Relaxed surfaces of PdPtSb2Bi2 (P21)

Miller indices refer to the conventional cell with roughly a = 6.6 Å, b = 6.6 Å, c = 6.6 Å, beta = 90.1°. A slab's termination, or an adsorbate's site, needn't be the most stable one. Unless it was free, the lattice is the bulk crystal's, which may come from another functional.

A (100) slab with H added as an adsorbate (8 Bi, 1 H, 4 Pd, 4 Pt and 8 Sb atoms), relaxed in r2SCAN with the first 12 atoms held:
25
Lattice="6.6476 0 0 0 6.6547 0 0 0 26.1081" pbc="T T F"
Bi 2.233 4.557 6.144
Bi 0.927 1.247 6.196
Pt 3.259 0.208 7.257
Pd 6.553 3.551 7.269
Sb 4.07 2.69 7.58
Sb 5.729 6.024 7.597
Sb 0.843 2.128 9.329
Sb 2.349 5.472 9.326
Pt 3.225 3.093 10.086
Pd 6.604 6.411 10.11
Bi 4.076 0.567 10.938
Bi 5.743 3.901 10.919
Bi 0.757 0.536 12.704
Bi 2.384 3.871 12.652
Pd 6.504 3.026 13.511
Pt 3.286 6.401 13.524
Sb 4.08 2.183 14.312
Sb 5.652 5.417 14.281
Sb 0.695 2.415 16.035
Sb 2.44 5.773 15.986
Pd 6.56 6.595 16.434
Pt 3.152 3.24 16.611
Bi 5.547 4.272 17.477
Bi 4.194 0.862 17.638
H 2.574 3.664 18.038

A (100) slab with H added as an adsorbate (8 Bi, 1 H, 4 Pd, 4 Pt and 8 Sb atoms), relaxed in r2SCAN with the first 12 atoms held:
25
Lattice="6.6476 0 0 0 6.6547 0 0 0 26.1081" pbc="T T F"
Bi 2.233 4.557 6.144
Bi 0.927 1.247 6.196
Pt 3.259 0.208 7.257
Pd 6.553 3.551 7.269
Sb 4.07 2.69 7.58
Sb 5.729 6.024 7.597
Sb 0.843 2.128 9.329
Sb 2.349 5.472 9.326
Pt 3.225 3.093 10.086
Pd 6.604 6.411 10.11
Bi 4.076 0.567 10.938
Bi 5.743 3.901 10.919
Bi 0.781 0.566 12.674
Bi 2.418 3.876 12.678
Pd 6.528 3.084 13.504
Pt 3.296 6.381 13.533
Sb 4.141 2.121 14.272
Sb 5.705 5.502 14.31
Sb 0.752 2.541 15.987
Sb 2.458 5.82 16.044
Pt 3.251 3.326 16.407
Pd 6.624 0.036 16.576
Bi 4.222 1.007 17.561
Bi 5.583 4.301 17.564
H 0.503 0.579 17.975

A (100) slab with O2H added as an adsorbate (8 Bi, 1 H, 2 O, 4 Pd, 4 Pt and 8 Sb atoms), relaxed in r2SCAN with the first 12 atoms held:
27
Lattice="6.6476 0 0 0 6.6547 0 0 0 26.1081" pbc="T T F"
Bi 2.233 4.557 6.144
Bi 0.927 1.247 6.196
Pt 3.259 0.208 7.257
Pd 6.553 3.551 7.269
Sb 4.07 2.69 7.58
Sb 5.729 6.024 7.597
Sb 0.843 2.128 9.329
Sb 2.349 5.472 9.326
Pt 3.225 3.093 10.086
Pd 6.604 6.411 10.11
Bi 4.076 0.567 10.938
Bi 5.743 3.901 10.919
Bi 0.729 0.59 12.723
Bi 2.421 3.897 12.679
Pd 6.59 3.074 13.516
Pt 3.22 6.433 13.524
Sb 4.262 2.112 14.326
Sb 5.532 5.387 14.268
Pd 6.424 0.891 15.775
Pt 3.288 4.145 15.96
Sb 2.278 6.585 16.06
Sb 0.853 3.251 16.38
Bi 5.493 5.301 17.32
Bi 4.177 1.931 17.418
O 1.563 2.736 18.302
H 0.577 1.171 18.729
O 0.556 2.07 19.099

A (100) slab with O2H added as an adsorbate (8 Bi, 1 H, 2 O, 4 Pd, 4 Pt and 8 Sb atoms), relaxed in r2SCAN with the first 12 atoms held:
27
Lattice="6.6476 0 0 0 6.6547 0 0 0 26.1081" pbc="T T F"
Bi 2.233 4.557 6.144
Bi 0.927 1.247 6.196
Pt 3.259 0.208 7.257
Pd 6.553 3.551 7.269
Sb 4.07 2.69 7.58
Sb 5.729 6.024 7.597
Sb 0.843 2.128 9.329
Sb 2.349 5.472 9.326
Pt 3.225 3.093 10.086
Pd 6.604 6.411 10.11
Bi 4.076 0.567 10.938
Bi 5.743 3.901 10.919
Bi 0.771 0.521 12.706
Bi 2.383 3.868 12.652
Pd 6.504 3.015 13.507
Pt 3.292 6.391 13.54
Sb 4.074 2.186 14.319
Sb 5.662 5.408 14.289
Sb 0.726 2.351 15.972
Sb 2.474 5.739 16
Pd 6.603 6.548 16.454
Pt 3.201 3.17 16.567
Bi 5.616 4.204 17.468
Bi 4.26 0.813 17.638
O 2.268 3.861 18.348
O 3.211 3.958 19.444
H 2.963 4.818 19.813

A (100) slab (8 Bi, 4 Pd, 4 Pt and 8 Sb atoms), relaxed in r2SCAN with the first 12 atoms held:
24
Lattice="6.6476 0 0 0 6.6547 0 0 0 26.1081" pbc="T T F"
Bi 2.233 4.557 6.144
Bi 0.927 1.247 6.196
Pt 3.259 0.208 7.257
Pd 6.553 3.551 7.269
Sb 4.07 2.69 7.58
Sb 5.729 6.024 7.597
Sb 0.843 2.128 9.329
Sb 2.349 5.472 9.326
Pt 3.225 3.093 10.086
Pd 6.604 6.411 10.11
Bi 4.076 0.567 10.938
Bi 5.743 3.901 10.919
Bi 0.756 0.576 12.685
Bi 2.422 3.893 12.674
Pd 6.539 3.087 13.503
Pt 3.275 6.421 13.521
Sb 4.15 2.148 14.282
Sb 5.659 5.462 14.275
Sb 0.764 2.682 16.013
Sb 2.417 6.009 16.021
Pd 6.591 0.218 16.349
Pt 3.226 3.532 16.351
Bi 4.257 1.223 17.448
Bi 5.558 4.566 17.397
